Relaxed surfaces of Ca2RhZn6 (P-3m1)

Miller indices refer to the conventional cell with roughly a = 5.7 Å, c = 5.8 Å. A slab's termination, or an adsorbate's site, needn't be the most stable one. Unless it was free, the lattice is the bulk crystal's, which may come from another functional.

A (0001) slab (4 Ca, 2 Rh and 12 Zn atoms), relaxed in r2SCAN:
18
Lattice="5.6095 0 0 -2.8047 4.8579 0 0 0 24.8242" pbc="T T F"
Zn 0 1.69 7.488
Zn -1.341 4.013 7.488
Zn 1.341 4.013 7.488
Ca 2.805 1.619 8.749
Rh 0 0 9.341
Ca 0 3.239 10.299
Zn 1.425 0.823 11.407
Zn 4.185 0.823 11.407
Zn 2.805 3.213 11.407
Zn 0 1.645 13.417
Zn -1.38 4.035 13.417
Zn 1.38 4.035 13.417
Ca 2.805 1.619 14.525
Rh 0 0 15.483
Ca 0 3.239 16.075
Zn 1.463 0.845 17.336
Zn 4.146 0.845 17.336
Zn 2.805 3.168 17.336

A (0001) slab with H added as an adsorbate (12 Ca, 1 H, 6 Rh and 36 Zn atoms), relaxed in r2SCAN with the first 27 atoms held:
55
Lattice="0 9.7159 0 -8.4142 4.8579 0 0 0 24.8242" pbc="T T F"
Zn 0 1.69 6.238
Zn -6.951 4.013 6.238
Zn -4.268 4.013 6.238
Zn -1.341 4.013 6.238
Zn -2.805 6.548 6.238
Zn -7.073 8.871 6.238
Zn -4.146 8.871 6.238
Zn -1.463 8.871 6.238
Zn -5.609 11.406 6.238
Ca -2.805 1.619 7.499
Ca -5.609 6.477 7.499
Ca 0 6.477 7.499
Rh 0 0 8.091
Rh -2.805 4.858 8.091
Rh -5.609 9.716 8.091
Ca -5.609 3.239 9.049
Ca 0 3.239 9.049
Ca -2.805 8.097 9.049
Zn -1.425 0.823 10.157
Zn -2.805 3.213 10.157
Zn -6.989 5.681 10.157
Zn -4.23 5.681 10.157
Zn -1.38 5.681 10.157
Zn -5.609 8.071 10.157
Zn 0 8.071 10.157
Zn -7.034 10.539 10.157
Zn -4.185 10.539 10.157
Zn -6.918 3.994 12.144
Zn -4.232 4.028 12.176
Zn -1.376 4.046 12.158
Zn -8.409 6.519 12.159
Zn -2.803 6.503 12.184
Zn -7.034 8.892 12.184
Zn -4.192 8.884 12.158
Zn -1.436 8.881 12.159
Zn -5.604 11.367 12.176
Ca -2.793 1.613 13.237
Ca -5.618 6.46 13.283
Ca -8.404 11.351 13.283
Rh -8.374 4.834 14.178
Rh -2.805 4.852 14.233
Rh -5.604 9.719 14.233
Ca -0.072 3.246 14.822
Ca -2.847 8.155 14.822
Ca -5.571 3.217 14.885
Zn -1.431 0.826 16.025
Zn -6.971 5.729 16.048
Zn -4.279 5.753 16.042
Zn -0.033 8.031 16.048
Zn -7.122 10.546 16.042
Zn -2.817 3.149 16.111
Zn -1.389 5.739 16.078
Zn -5.664 8.05 16.078
Zn -4.136 10.581 16.111
H -4.344 2.508 16.814

A (0001) slab with H added as an adsorbate (12 Ca, 1 H, 6 Rh and 36 Zn atoms), relaxed in r2SCAN with the first 27 atoms held:
55
Lattice="0 9.7159 0 -8.4142 4.8579 0 0 0 24.8242" pbc="T T F"
Zn 0 1.69 6.238
Zn -6.951 4.013 6.238
Zn -4.268 4.013 6.238
Zn -1.341 4.013 6.238
Zn -2.805 6.548 6.238
Zn -7.073 8.871 6.238
Zn -4.146 8.871 6.238
Zn -1.463 8.871 6.238
Zn -5.609 11.406 6.238
Ca -2.805 1.619 7.499
Ca -5.609 6.477 7.499
Ca 0 6.477 7.499
Rh 0 0 8.091
Rh -2.805 4.858 8.091
Rh -5.609 9.716 8.091
Ca -5.609 3.239 9.049
Ca 0 3.239 9.049
Ca -2.805 8.097 9.049
Zn -1.425 0.823 10.157
Zn -2.805 3.213 10.157
Zn -6.989 5.681 10.157
Zn -4.23 5.681 10.157
Zn -1.38 5.681 10.157
Zn -5.609 8.071 10.157
Zn 0 8.071 10.157
Zn -7.034 10.539 10.157
Zn -4.185 10.539 10.157
Zn -6.983 4.043 12.166
Zn -4.243 4.039 12.165
Zn -1.424 4.061 12.195
Zn -8.406 6.51 12.17
Zn -2.815 6.513 12.165
Zn -7.036 8.883 12.17
Zn -4.188 8.883 12.166
Zn -1.455 8.887 12.163
Zn -5.619 11.391 12.163
Ca -5.59 6.466 13.337
Ca -0.008 6.487 13.273
Ca -2.817 11.337 13.273
Rh -0.032 9.7 14.225
Rh -5.612 9.752 14.225
Rh -2.857 4.888 14.262
Ca -5.615 3.289 14.831
Ca -0.043 3.263 14.797
Ca -2.851 8.076 14.831
Zn -7.015 5.78 16.047
Zn -5.708 8.043 16.047
Zn -2.803 3.173 16.085
Zn -1.345 5.698 16.085
Zn -0.03 8.026 16.068
Zn -7.094 10.576 16.069
Zn -4.161 10.586 16.068
Zn -1.487 10.571 16.069
Zn -4.193 5.66 16.306
H -4.422 5.792 17.859

A (0001) slab with CO added as an adsorbate (1 C, 12 Ca, 1 O, 6 Rh and 36 Zn atoms), relaxed in r2SCAN with the first 27 atoms held:
56
Lattice="0 9.7159 0 -8.4142 4.8579 0 0 0 24.8242" pbc="T T F"
Zn 0 1.69 6.238
Zn -6.951 4.013 6.238
Zn -4.268 4.013 6.238
Zn -1.341 4.013 6.238
Zn -2.805 6.548 6.238
Zn -7.073 8.871 6.238
Zn -4.146 8.871 6.238
Zn -1.463 8.871 6.238
Zn -5.609 11.406 6.238
Ca -2.805 1.619 7.499
Ca -5.609 6.477 7.499
Ca 0 6.477 7.499
Rh 0 0 8.091
Rh -2.805 4.858 8.091
Rh -5.609 9.716 8.091
Ca -5.609 3.239 9.049
Ca 0 3.239 9.049
Ca -2.805 8.097 9.049
Zn -1.425 0.823 10.157
Zn -2.805 3.213 10.157
Zn -6.989 5.681 10.157
Zn -4.23 5.681 10.157
Zn -1.38 5.681 10.157
Zn -5.609 8.071 10.157
Zn 0 8.071 10.157
Zn -7.034 10.539 10.157
Zn -4.185 10.539 10.157
Zn -0.003 1.652 12.163
Zn -6.967 4.023 12.168
Zn -4.248 4.023 12.169
Zn -1.37 4.035 12.163
Zn -2.799 6.51 12.163
Zn -7.037 8.885 12.163
Zn -4.179 8.885 12.163
Zn -1.432 8.893 12.163
Zn -5.608 11.383 12.169
Ca -2.811 1.623 13.284
Ca -5.608 6.467 13.284
Ca -8.405 11.339 13.284
Rh -8.412 4.857 14.218
Rh -2.803 4.857 14.218
Rh -5.608 9.715 14.218
Ca -8.412 8.095 14.814
Ca -2.803 8.095 14.814
Ca -5.607 3.237 14.869
Zn -1.453 0.839 16.074
Zn -2.778 3.157 16.059
Zn -6.953 5.727 16.059
Zn -4.263 5.728 16.059
Zn -1.347 5.697 16.074
Zn -5.608 8.034 16.074
Zn -0.022 8.016 16.059
Zn -7.092 10.544 16.059
Zn -4.123 10.543 16.059
C -5.596 3.231 17.38
O -5.593 3.229 18.529

A (0001) slab with CO added as an adsorbate (1 C, 12 Ca, 1 O, 6 Rh and 36 Zn atoms), relaxed in r2SCAN with the first 27 atoms held:
56
Lattice="0 9.7159 0 -8.4142 4.8579 0 0 0 24.8242" pbc="T T F"
Zn 0 1.69 6.238
Zn -6.951 4.013 6.238
Zn -4.268 4.013 6.238
Zn -1.341 4.013 6.238
Zn -2.805 6.548 6.238
Zn -7.073 8.871 6.238
Zn -4.146 8.871 6.238
Zn -1.463 8.871 6.238
Zn -5.609 11.406 6.238
Ca -2.805 1.619 7.499
Ca -5.609 6.477 7.499
Ca 0 6.477 7.499
Rh 0 0 8.091
Rh -2.805 4.858 8.091
Rh -5.609 9.716 8.091
Ca -5.609 3.239 9.049
Ca 0 3.239 9.049
Ca -2.805 8.097 9.049
Zn -1.425 0.823 10.157
Zn -2.805 3.213 10.157
Zn -6.989 5.681 10.157
Zn -4.23 5.681 10.157
Zn -1.38 5.681 10.157
Zn -5.609 8.071 10.157
Zn 0 8.071 10.157
Zn -7.034 10.539 10.157
Zn -4.185 10.539 10.157
Zn -0.018 1.631 12.177
Zn -4.232 4.013 12.16
Zn -1.378 4.014 12.161
Zn -2.804 6.467 12.19
Zn -7.067 8.862 12.153
Zn -4.163 8.895 12.164
Zn -1.447 8.894 12.163
Zn -5.59 11.347 12.177
Zn -6.956 13.72 12.154
Ca -5.611 6.468 13.264
Ca -8.412 11.326 13.264
Ca -2.804 1.638 13.373
Rh -2.806 4.822 14.236
Rh -5.625 9.682 14.215
Rh -8.4 14.54 14.215
Ca -5.585 3.231 14.829
Ca -0.022 3.23 14.828
Ca -2.803 8.07 14.814
Zn -1.421 0.826 16.068
Zn -6.945 5.695 16.06
Zn -4.254 5.695 16.075
Zn -1.355 5.693 16.075
Zn -5.609 7.999 16.07
Zn -4.189 10.538 16.067
Zn -7.08 10.553 16.061
Zn -8.412 12.857 16.071
Zn -2.801 3.122 16.202
C -2.794 3.204 18.204
O -2.796 3.12 19.342
